Relaxed structures from a DFT study of Ni on Si's site in SiC (F-43m)

They can include metastable forms and reference structures, such as a clean host or a free molecule. Learned potentials proposed many of the starting structures, and made any amorphous part.

A periodic cell (C128NiSi127, charge +1, net moment 1 μB), relaxed in DD-r2SCAN (15.3% exact exchange):
256
Lattice="-8.6886 8.6886 8.6886 8.6886 -8.6886 8.6886 8.6886 8.6886 -8.6886" pbc="T T T"
Si 8.692 6.499 -6.5
Si 6.502 8.692 -6.502
C 7.599 5.42 -5.421
C 5.422 7.599 -5.422
C 9.772 7.597 -5.427
C 7.597 9.772 -5.428
Si 4.346 4.347 -4.347
Si 8.69 4.337 -4.337
Si 6.515 6.514 -4.34
Si 10.863 6.51 -4.338
Si 4.338 8.691 -4.339
Si 8.687 8.687 -4.34
Si 6.51 10.864 -4.338
C 3.26 3.261 -3.261
C 7.603 3.255 -3.255
C 11.95 3.255 -3.255
C 5.43 5.43 -3.257
C 9.776 5.427 -3.256
C 3.256 7.604 -3.256
C 7.602 7.602 -3.258
C 5.427 9.776 -3.256
C 3.255 11.951 -3.255
Si 4.355 2.18 -2.18
Si 8.689 2.17 -2.17
Si 13.033 2.168 -2.168
Si 6.519 4.346 -2.172
Si 10.862 4.341 -2.169
Si 2.18 4.357 -2.18
Si 4.346 6.52 -2.172
Si 8.689 6.515 -2.171
Si 2.17 8.69 -2.171
Si 6.515 8.689 -2.171
Si 4.341 10.862 -2.169
Si 2.167 13.033 -2.168
C 3.269 1.093 -1.093
C 7.602 1.085 -1.085
C 11.948 1.084 -1.084
C 1.093 3.272 -1.093
C 5.433 3.26 -1.087
C 9.775 3.257 -1.085
C 3.26 5.434 -1.087
C 7.603 5.431 -1.086
C 1.085 7.603 -1.085
C 5.431 7.604 -1.086
C 3.257 9.775 -1.085
C 1.084 11.947 -1.084
Si 4.35 0.002 -0.002
Si 8.688 0 0.001
Si 13.029 -0.001 0.002
Ni 17.35 -0.023 0.025
Si 2.187 2.189 -0.032
Si 6.518 2.173 -0.001
Si 10.859 2.172 0.002
Si 4.349 4.349 -0.006
Si 8.689 4.344 0
Si 0.002 4.352 -0.002
Si 2.172 6.519 -0.001
Si 6.517 6.517 -0.001
Si -0.001 8.689 0.001
Si 4.344 8.689 0
Si 2.172 10.859 0.002
Si -0.002 13.027 0.002
Si 2.173 15.202 0.032
C 3.264 -1.088 1.088
C 7.602 -1.086 1.086
C 11.947 -1.086 1.086
C 1.111 1.114 1.074
C 5.43 1.086 1.085
C 9.775 1.087 1.087
C 14.117 1.084 1.091
C -1.089 3.267 1.089
C 3.259 3.261 1.083
C 7.602 3.258 1.086
C 11.946 3.258 1.088
C 1.085 5.431 1.086
C 5.43 5.431 1.086
C 9.774 5.43 1.086
C -1.087 7.603 1.087
C 3.258 7.603 1.086
C 7.602 7.602 1.086
C 1.086 9.775 1.088
C 5.43 9.775 1.086
C -1.087 11.946 1.087
C 3.258 11.946 1.088
C 1.083 14.115 1.092
C -1.13 16.242 1.132
Si 4.352 -2.178 2.178
Si 8.689 -2.171 2.171
Si 13.029 -2.174 2.174
Si 2.173 -0.031 2.174
Si 6.518 0 2.172
Si 10.859 0.001 2.173
Si -0.032 2.176 2.175
Si 4.344 2.171 2.167
Si 8.687 2.173 2.173
Si 13.027 2.175 2.178
Si 2.17 4.345 2.167
Si 6.515 4.342 2.169
Si 10.859 4.346 2.174
Si -2.179 4.354 2.178
Si -0.001 6.519 2.173
Si 4.342 6.516 2.17
Si 8.688 6.516 2.17
Si -2.172 8.69 2.172
Si 2.173 8.688 2.173
Si 6.516 8.688 2.17
Si 0 10.859 2.173
Si 4.346 10.859 2.174
Si -2.174 13.028 2.174
Si 2.174 13.025 2.179
C 3.249 1.086 3.249
C 1.085 3.25 3.25
C 3.259 -3.26 3.26
C 7.602 -3.257 3.258
C 11.945 -3.258 3.258
C 5.431 -1.087 3.259
C 9.774 -1.085 3.258
C 7.602 1.086 3.258
C 11.944 1.088 3.261
C -3.26 3.26 3.26
C 5.427 3.256 3.256
C 9.774 3.262 3.262
C -1.088 5.432 3.26
C 3.256 5.428 3.256
C 7.601 5.429 3.257
C -3.259 7.603 3.259
C 1.086 7.602 3.259
C 5.429 7.601 3.257
C -1.086 9.774 3.258
C 3.262 9.774 3.262
C -3.259 11.945 3.259
C 1.087 11.944 3.262
Si 4.347 -4.348 4.348
Si 8.694 -4.339 4.339
Si 6.518 -2.173 4.346
Si 10.861 -2.169 4.343
Si 4.343 -0.006 4.344
Si 8.688 0.001 4.344
Si 2.167 2.168 4.344
Si 6.514 2.17 4.342
Si 10.858 2.174 4.347
Si -4.348 4.347 4.348
Si -0.007 4.344 4.344
Si 4.34 4.341 4.341
Si 8.681 4.344 4.345
Si -2.174 6.519 4.347
Si 2.17 6.515 4.342
Si 6.51 6.51 4.336
Si -4.341 8.695 4.34
Si 0 8.689 4.345
Si 4.345 8.682 4.345
Si -2.17 10.861 4.343
Si 2.174 10.858 4.348
C 7.605 -5.427 5.428
C 5.432 -3.261 5.432
C 9.775 -3.254 5.428
C 3.258 -1.088 5.431
C 7.602 -1.086 5.43
C 1.084 1.085 5.43
C 5.426 1.085 5.426
C 9.773 1.087 5.431
C -1.089 3.259 5.431
C 3.255 3.255 5.426
C 7.6 3.257 5.43
C -3.262 5.433 5.433
C 1.085 5.427 5.427
C 5.428 5.428 5.429
C 9.774 5.439 5.439
C -5.43 7.606 5.43
C -1.086 7.603 5.431
C 3.258 7.6 5.431
C 7.6 7.6 5.423
C -3.255 9.775 5.429
C 1.087 9.773 5.432
C 5.439 9.775 5.439
Si 8.72 -6.499 6.5
Si 6.521 -4.343 6.517
Si 4.346 -2.174 6.518
Si 8.689 -2.169 6.516
Si 2.171 -0.001 6.518
Si 6.515 -0.001 6.515
Si -0.002 2.172 6.518
Si 4.341 2.169 6.515
Si 8.687 2.171 6.517
Si -2.174 4.347 6.518
Si 2.169 4.341 6.515
Si 6.51 4.337 6.514
Si -4.345 6.522 6.518
Si -0.001 6.516 6.516
Si 4.338 6.511 6.514
Si 8.656 6.513 6.514
Si -6.503 8.722 6.502
Si -2.17 8.689 6.516
Si 2.171 8.687 6.517
Si 6.515 8.658 6.514
C 7.616 -7.574 7.575
C 5.439 -5.438 7.603
C 3.262 -3.262 7.603
C 7.603 -3.257 7.603
C 1.086 -1.087 7.602
C 5.43 -1.086 7.602
C -1.088 1.087 7.602
C 3.256 1.085 7.602
C 7.601 1.086 7.602
C -3.263 3.262 7.603
C 1.084 3.257 7.602
C 5.427 3.255 7.601
C -5.44 5.439 7.603
C -1.087 5.431 7.602
C 3.256 5.428 7.601
C 7.597 5.426 7.605
C -7.578 7.612 7.577
C -3.259 7.603 7.603
C 1.086 7.601 7.602
C 5.428 7.597 7.605
Si 6.515 -6.513 8.719
Si 4.344 -4.345 8.695
Si 2.173 -2.173 8.69
Si 6.516 -2.17 8.689
Si -0.001 0 8.688
Si 4.344 0 8.688
Si -2.174 2.173 8.69
Si 2.17 2.171 8.688
Si 6.515 2.171 8.688
Si -4.346 4.345 8.695
Si 0 4.344 8.688
Si 4.338 4.338 8.686
Si -2.171 6.516 8.689
Si 2.171 6.516 8.688
Si 6.501 6.5 8.685
C 5.429 -3.256 9.776
C 3.257 -1.086 9.775
C 1.085 1.085 9.774
C 5.43 1.086 9.774
C -1.087 3.258 9.774
C 3.255 3.256 9.774
C -3.258 5.43 9.776
C 1.085 5.431 9.774
C 5.421 5.421 9.778
Si 4.342 -2.169 10.862
Si 2.172 0.001 10.858
Si 0 2.173 10.858
Si 4.345 2.172 10.858
Si -2.17 4.343 10.862
Si 2.172 4.346 10.858
C 3.255 -3.256 11.95
C 1.085 -1.085 11.947
C -1.086 1.086 11.947
C 3.26 1.087 11.943
C -3.256 3.256 11.95
C 1.086 3.261 11.943
Si 2.17 -2.167 13.033
Si 0.001 0.002 13.026
Si -2.167 2.171 13.032
Si 2.179 2.18 13.021
C 1.092 1.094 14.107

A periodic cell (C128NiSi127, net moment 2 μB), relaxed in DD-r2SCAN (15.3% exact exchange):
256
Lattice="-8.6886 8.6886 8.6886 8.6886 -8.6886 8.6886 8.6886 8.6886 -8.6886" pbc="T T T"
Si 8.687 6.521 -6.521
Si 6.509 8.69 -6.508
C 7.6 5.429 -5.429
C 5.419 7.603 -5.42
Si 4.345 4.345 -4.345
Si 8.689 4.345 -4.344
Si 6.514 6.518 -4.344
Si 4.339 8.689 -4.339
C 3.259 3.259 -3.259
C 7.603 3.259 -3.258
C 11.949 3.256 -3.256
C 5.43 5.431 -3.257
C 9.775 5.43 -3.259
C 3.254 7.603 -3.255
C 7.602 7.603 -3.259
C 5.428 9.776 -3.256
C 3.257 11.946 -3.258
Si 4.346 2.173 -2.173
Si 8.688 2.172 -2.172
Si 13.034 2.168 -2.168
Si 2.177 4.349 -2.173
Si 6.517 4.345 -2.173
Si 10.861 4.344 -2.172
Si 4.344 6.518 -2.172
Si 8.688 6.517 -2.173
Si 2.17 8.689 -2.17
Si 6.516 8.689 -2.173
Si 4.343 10.861 -2.171
C 3.261 1.089 -1.089
C 7.602 1.086 -1.086
C 11.947 1.085 -1.085
C 1.093 3.265 -1.086
C 5.432 3.26 -1.087
C 9.775 3.258 -1.086
C 3.26 5.433 -1.086
C 7.603 5.431 -1.086
C 1.085 7.603 -1.085
C 5.431 7.604 -1.086
C 3.257 9.775 -1.085
C 1.085 11.947 -1.086
Ni 0.018 -0.018 0.018
Si 4.342 0.002 -0.001
Si 8.688 0 0
Si 13.032 -0.001 0.002
Si 2.179 2.179 -0.001
Si 6.515 2.172 0
Si 10.86 2.172 0.001
Si 0.001 4.345 0.002
Si 4.349 4.349 -0.001
Si 8.688 4.344 0
Si 2.172 6.517 0
Si 6.518 6.518 0
Si 0 8.689 0
Si 4.344 8.689 0
Si 2.171 10.862 0
C 3.255 -1.084 1.084
C 7.601 -1.087 1.087
C 11.946 -1.087 1.087
C 16.226 -1.117 1.118
C 5.429 1.086 1.086
C 9.774 1.085 1.086
C 14.111 1.086 1.094
C 1.117 1.151 1.118
C -1.087 3.265 1.094
C 3.268 3.269 1.086
C 7.602 3.257 1.085
C 11.945 3.258 1.087
C 1.086 5.43 1.087
C 5.433 5.434 1.086
C 9.774 5.43 1.086
C -1.086 7.603 1.086
C 3.258 7.603 1.086
C 7.603 7.603 1.086
C 1.086 9.775 1.087
C 5.43 9.775 1.087
C -1.087 11.947 1.086
C 3.258 11.947 1.087
C 1.084 14.121 1.084
Si 4.342 -2.171 2.171
Si 8.688 -2.172 2.173
Si 13.032 -2.173 2.174
Si 2.167 0.001 2.168
Si 6.515 0 2.172
Si 10.86 0 2.173
Si -0.002 2.179 2.18
Si 4.344 2.174 2.171
Si 8.687 2.17 2.171
Si 13.027 2.174 2.178
Si -2.174 4.349 2.178
Si 2.173 4.344 2.174
Si 6.516 4.344 2.171
Si 10.859 4.344 2.173
Si 0 6.517 2.173
Si 4.344 6.516 2.171
Si 8.688 6.516 2.172
Si -2.171 8.689 2.171
Si 2.172 8.688 2.173
Si 6.516 8.688 2.172
Si 0 10.862 2.172
Si 4.344 10.861 2.173
Si 2.17 13.035 2.171
C 3.258 -3.258 3.258
C 7.602 -3.26 3.26
C 11.945 -3.259 3.259
C 1.084 -1.084 3.256
C 5.429 -1.087 3.259
C 9.774 -1.086 3.259
C -1.09 1.089 3.261
C 3.259 1.088 3.26
C 7.601 1.085 3.258
C 11.943 1.086 3.261
C -3.26 3.259 3.26
C 1.085 3.269 3.269
C 5.43 3.258 3.258
C 9.773 3.255 3.255
C -1.087 5.433 3.261
C 3.258 5.432 3.259
C 7.602 5.428 3.256
C -3.255 7.603 3.255
C 1.085 7.603 3.259
C 5.43 7.602 3.257
C -1.086 9.775 3.258
C 3.259 9.775 3.26
C -3.259 11.946 3.258
C 1.087 11.947 3.259
Si 4.344 -4.345 4.345
Si 8.693 -4.344 4.344
Si 2.17 -2.171 4.343
Si 6.516 -2.173 4.345
Si 10.86 -2.171 4.345
Si -0.002 0.002 4.343
Si 4.343 -0.001 4.344
Si 8.687 0 4.344
Si -2.174 2.173 4.347
Si 2.17 2.174 4.345
Si 6.515 2.171 4.344
Si 10.858 2.172 4.345
Si -4.346 4.345 4.346
Si -0.001 4.349 4.35
Si 4.343 4.343 4.344
Si 8.687 4.339 4.34
Si -2.173 6.518 4.345
Si 2.17 6.516 4.345
Si 6.514 6.511 4.34
Si -4.34 8.689 4.34
Si -0.001 8.689 4.344
Si 4.343 8.683 4.344
Si -2.172 10.861 4.344
Si 2.172 10.861 4.345
C 7.604 -5.434 5.435
C 5.432 -3.261 5.432
C 9.775 -3.257 5.431
C 3.258 -1.087 5.43
C 7.602 -1.087 5.431
C 1.085 1.086 5.43
C 5.429 1.085 5.43
C 9.773 1.086 5.431
C -1.088 3.26 5.432
C 3.257 3.258 5.431
C 7.601 3.256 5.429
C -3.258 5.431 5.431
C 1.085 5.434 5.434
C 5.429 5.429 5.429
C 9.773 5.42 5.42
C -5.421 7.603 5.42
C -1.087 7.604 5.431
C 3.257 7.602 5.431
C 7.602 7.595 5.424
C -3.257 9.776 5.429
C 1.086 9.775 5.431
C 5.434 9.772 5.435
Si 8.72 -6.515 6.515
Si 6.52 -4.346 6.52
Si 4.344 -2.173 6.517
Si 8.688 -2.172 6.517
Si 2.171 0 6.516
Si 6.516 0 6.517
Si -0.001 2.172 6.516
Si 4.343 2.171 6.516
Si 8.687 2.173 6.517
Si -2.173 4.345 6.517
Si 2.17 4.344 6.517
Si 6.515 4.342 6.516
Si 10.859 4.344 6.514
Si -4.345 6.518 6.514
Si -0.001 6.518 6.518
Si 4.339 6.511 6.515
Si 8.687 6.509 6.51
Si -6.509 8.69 6.51
Si -2.173 8.689 6.517
Si 2.171 8.688 6.517
Si 6.514 8.656 6.515
C 7.57 -7.57 7.571
C 5.434 -5.434 7.605
C 3.259 -3.26 7.603
C 7.603 -3.259 7.604
C 1.086 -1.087 7.602
C 5.43 -1.087 7.603
C -1.087 1.086 7.603
C 3.257 1.085 7.602
C 7.602 1.086 7.603
C -3.259 3.259 7.604
C 1.084 3.257 7.603
C 5.428 3.256 7.602
C -5.43 5.429 7.6
C -1.087 5.431 7.604
C 3.255 5.428 7.603
C 7.599 5.427 7.6
C -3.259 7.603 7.603
C 1.085 7.603 7.604
C 5.423 7.595 7.603
Si 6.514 -6.515 8.721
Si 4.343 -4.344 8.694
Si 2.172 -2.172 8.689
Si 6.516 -2.172 8.689
Si 0 0 8.688
Si 4.344 0 8.688
Si -2.173 2.172 8.689
Si 2.17 2.17 8.688
Si 6.516 2.173 8.688
Si -4.345 4.345 8.69
Si -0.001 4.344 8.689
Si 4.339 4.339 8.688
Si 8.686 4.346 8.687
Si -6.522 6.521 8.687
Si -2.174 6.517 8.689
Si 2.171 6.516 8.689
Si 6.509 6.509 8.688
C 5.43 -3.257 9.776
C 3.258 -1.086 9.775
C 1.085 1.085 9.775
C 5.43 1.086 9.774
C -1.087 3.258 9.775
C 3.254 3.255 9.774
C -3.259 5.43 9.776
C 1.085 5.43 9.775
C 5.419 5.42 9.774
Si 4.344 -2.171 10.861
Si 2.172 0 10.861
Si 0 2.172 10.86
Si 4.344 2.172 10.859
Si -2.173 4.344 10.862
Si 2.172 4.344 10.86
Si 6.514 4.344 10.859
C 3.258 -3.259 11.946
C 1.086 -1.087 11.947
C -1.086 1.085 11.948
C 3.26 1.086 11.944
C -3.257 3.256 11.95
C 1.086 3.258 11.946
Si 2.173 -2.173 13.033
Si 0.001 -0.001 13.032
Si -2.169 2.168 13.035
Si 2.177 2.173 13.028
C 1.093 1.086 14.112
C 1.117 -1.118 16.227

A periodic cell (C128NiSi127, charge -1, net moment 3 μB), relaxed in DD-r2SCAN (15.3% exact exchange):
256
Lattice="-8.6886 8.6886 8.6886 8.6886 -8.6886 8.6886 8.6886 8.6886 -8.6886" pbc="T T T"
C 7.549 7.55 -7.55
Si 8.679 6.521 -6.52
Si 6.52 8.681 -6.52
C 7.602 5.42 -5.419
C 5.419 7.603 -5.419
Si 4.342 4.343 -4.342
Si 8.686 4.342 -4.341
Si 6.514 6.515 -4.346
Si 4.341 8.687 -4.341
C 3.257 3.258 -3.257
C 7.602 3.255 -3.254
C 11.944 3.259 -3.259
C 5.428 5.429 -3.256
C 9.774 5.43 -3.257
C 3.254 7.603 -3.254
C 7.601 7.602 -3.258
C 5.429 9.775 -3.257
C 3.258 11.945 -3.259
Si 4.34 2.17 -2.169
Si 8.687 2.171 -2.17
Si 13.034 2.173 -2.173
Si 2.168 4.341 -2.169
Si 6.515 4.343 -2.171
Si 10.859 4.345 -2.172
Si 4.342 6.516 -2.171
Si 8.687 6.517 -2.174
Si 2.169 8.688 -2.17
Si 6.516 8.688 -2.174
Si 4.344 10.86 -2.172
Si 2.172 13.035 -2.173
C 3.258 1.087 -1.087
C 7.601 1.085 -1.085
C 11.946 1.086 -1.086
C 1.086 3.259 -1.087
C 5.43 3.259 -1.086
C 9.774 3.258 -1.085
C 3.258 5.431 -1.086
C 7.602 5.431 -1.086
C 1.084 7.602 -1.085
C 5.43 7.603 -1.086
C 3.257 9.775 -1.085
C 1.085 11.947 -1.086
Ni -0.001 0 0.001
Si 4.336 0 0.001
Si 8.687 0 0.001
Si 13.039 0 0.001
Si 2.167 2.168 0.008
Si 6.513 2.172 0.001
Si 10.862 2.172 0
Si -0.001 4.337 0.001
Si 4.345 4.347 0.002
Si 8.687 4.344 0.001
Si 2.17 6.514 0.001
Si 6.517 6.518 0.001
Si -0.001 8.689 0.001
Si 4.343 8.689 0.001
Si 2.17 10.863 0
Si -0.001 13.04 0.001
C 3.258 -1.087 1.088
C 7.601 -1.085 1.086
C 11.946 -1.086 1.087
C 1.137 1.138 1.139
C 5.428 1.086 1.087
C 9.774 1.085 1.086
C 14.117 1.087 1.088
C -1.088 3.259 1.088
C 3.267 3.269 1.086
C 7.601 3.258 1.086
C 11.945 3.259 1.087
C 1.085 5.43 1.087
C 5.433 5.434 1.086
C 9.773 5.431 1.087
C -1.086 7.602 1.086
C 3.257 7.602 1.086
C 7.602 7.603 1.087
C 1.084 9.775 1.086
C 5.43 9.774 1.087
C -1.087 11.947 1.087
C 3.258 11.946 1.087
C 1.086 14.118 1.088
Si 4.34 -2.17 2.17
Si 8.687 -2.171 2.171
Si 13.034 -2.173 2.174
Si 2.167 0.008 2.168
Si 6.513 0 2.172
Si 10.862 0 2.172
Si 0.007 2.168 2.168
Si 4.341 2.173 2.174
Si 8.688 2.171 2.171
Si 13.035 2.17 2.17
Si -2.171 4.341 2.17
Si 2.172 4.342 2.174
Si 6.516 4.345 2.173
Si 10.86 4.343 2.172
Si -0.001 6.514 2.172
Si 4.344 6.517 2.173
Si 8.688 6.517 2.175
Si -2.172 8.688 2.171
Si 2.169 8.689 2.171
Si 6.516 8.689 2.175
Si -0.002 10.863 2.172
Si 4.342 10.861 2.172
Si -2.174 13.035 2.174
Si 2.168 13.036 2.17
C 3.257 -3.258 3.258
C 7.602 -3.255 3.255
C 11.944 -3.259 3.26
C 1.086 -1.087 3.26
C 5.43 -1.086 3.259
C 9.774 -1.086 3.258
C -1.088 1.087 3.26
C 3.267 1.085 3.269
C 7.601 1.086 3.258
C 11.945 1.086 3.259
C -3.259 3.258 3.258
C 1.084 3.269 3.269
C 5.431 3.259 3.26
C 9.773 3.255 3.255
C -1.088 5.431 3.259
C 3.258 5.432 3.26
C 7.601 5.43 3.258
C -3.256 7.603 3.255
C 1.084 7.602 3.258
C 5.429 7.602 3.258
C -1.087 9.775 3.258
C 3.253 9.774 3.255
C -3.26 11.945 3.26
C 1.085 11.946 3.259
Si 4.342 -4.343 4.344
Si 8.686 -4.342 4.342
Si 2.168 -2.17 4.341
Si 6.515 -2.172 4.344
Si 10.859 -2.173 4.346
Si -0.001 0 4.338
Si 4.345 0.001 4.347
Si 8.687 0 4.345
Si -2.171 2.17 4.341
Si 2.172 2.173 4.342
Si 6.516 2.173 4.346
Si 10.86 2.172 4.344
Si -4.344 4.343 4.344
Si 0 4.347 4.347
Si 4.344 4.346 4.346
Si 8.689 4.342 4.342
Si -2.173 6.516 4.344
Si 2.172 6.517 4.346
Si 6.518 6.519 4.348
Si -4.343 8.687 4.342
Si -0.001 8.689 4.345
Si 4.341 8.69 4.342
Si -2.174 10.86 4.346
Si 2.171 10.861 4.344
C 7.602 -5.42 5.421
C 5.428 -3.257 5.43
C 9.774 -3.258 5.43
C 3.258 -1.086 5.432
C 7.602 -1.086 5.431
C 1.085 1.086 5.43
C 5.433 1.085 5.434
C 9.773 1.086 5.431
C -1.088 3.259 5.432
C 3.258 3.259 5.433
C 7.601 3.257 5.43
C -3.258 5.429 5.43
C 1.084 5.434 5.434
C 5.429 5.431 5.431
C 9.773 5.42 5.421
C -5.421 7.603 5.421
C -1.088 7.603 5.431
C 3.256 7.602 5.43
C 7.6 7.601 5.43
C -3.259 9.775 5.43
C 1.085 9.774 5.431
C 5.419 9.774 5.421
Si 8.679 -6.521 6.521
Si 6.514 -4.347 6.516
Si 4.342 -2.172 6.516
Si 8.687 -2.175 6.518
Si 2.17 0 6.515
Si 6.517 0 6.519
Si -0.001 2.172 6.515
Si 4.344 2.173 6.517
Si 8.688 2.174 6.518
Si -2.173 4.343 6.516
Si 2.172 4.345 6.517
Si 6.518 4.348 6.52
Si -4.348 6.515 6.516
Si -0.001 6.518 6.518
Si 4.347 6.519 6.52
Si 8.695 6.521 6.521
Si -6.522 8.681 6.521
Si -2.176 8.688 6.518
Si 2.173 8.689 6.518
Si 6.52 8.697 6.521
C 7.549 -7.55 7.551
C 5.419 -5.42 7.604
C 3.253 -3.255 7.604
C 7.601 -3.259 7.603
C 1.084 -1.085 7.603
C 5.429 -1.086 7.604
C -1.086 1.085 7.603
C 3.257 1.086 7.603
C 7.602 1.086 7.604
C -3.256 3.255 7.604
C 1.084 3.258 7.603
C 5.429 3.257 7.603
C -5.421 5.42 7.604
C -1.088 5.431 7.604
C 3.256 5.43 7.603
C 7.6 5.429 7.602
C -7.552 7.55 7.551
C -3.26 7.602 7.603
C 1.085 7.603 7.604
C 5.428 7.601 7.602
Si 6.52 -6.521 8.681
Si 4.341 -4.342 8.688
Si 2.169 -2.171 8.689
Si 6.516 -2.175 8.689
Si -0.001 0 8.689
Si 4.343 0 8.689
Si -2.172 2.171 8.689
Si 2.169 2.171 8.689
Si 6.516 2.174 8.69
Si -4.343 4.342 8.688
Si -0.001 4.344 8.689
Si 4.341 4.342 8.69
Si -6.522 6.521 8.681
Si -2.176 6.517 8.689
Si 2.173 6.517 8.69
Si 6.52 6.521 8.697
C 5.429 -3.257 9.775
C 3.257 -1.086 9.775
C 1.084 1.085 9.776
C 5.43 1.086 9.775
C -1.087 3.258 9.775
C 3.254 3.255 9.775
C -3.259 5.43 9.775
C 1.085 5.431 9.775
C 5.419 5.42 9.775
Si 4.344 -2.173 10.861
Si 2.17 0 10.864
Si -0.002 2.172 10.864
Si 4.342 2.172 10.862
Si -2.174 4.345 10.861
Si 2.171 4.343 10.862
C 3.258 -3.259 11.946
C 1.085 -1.086 11.948
C -1.087 1.086 11.948
C 3.258 1.086 11.947
C -3.26 3.259 11.946
C 1.085 3.259 11.947
Si 2.172 -2.173 13.036
Si -0.001 0 13.04
Si -2.174 2.173 13.036
Si 2.168 2.17 13.037
C 1.086 1.087 14.118
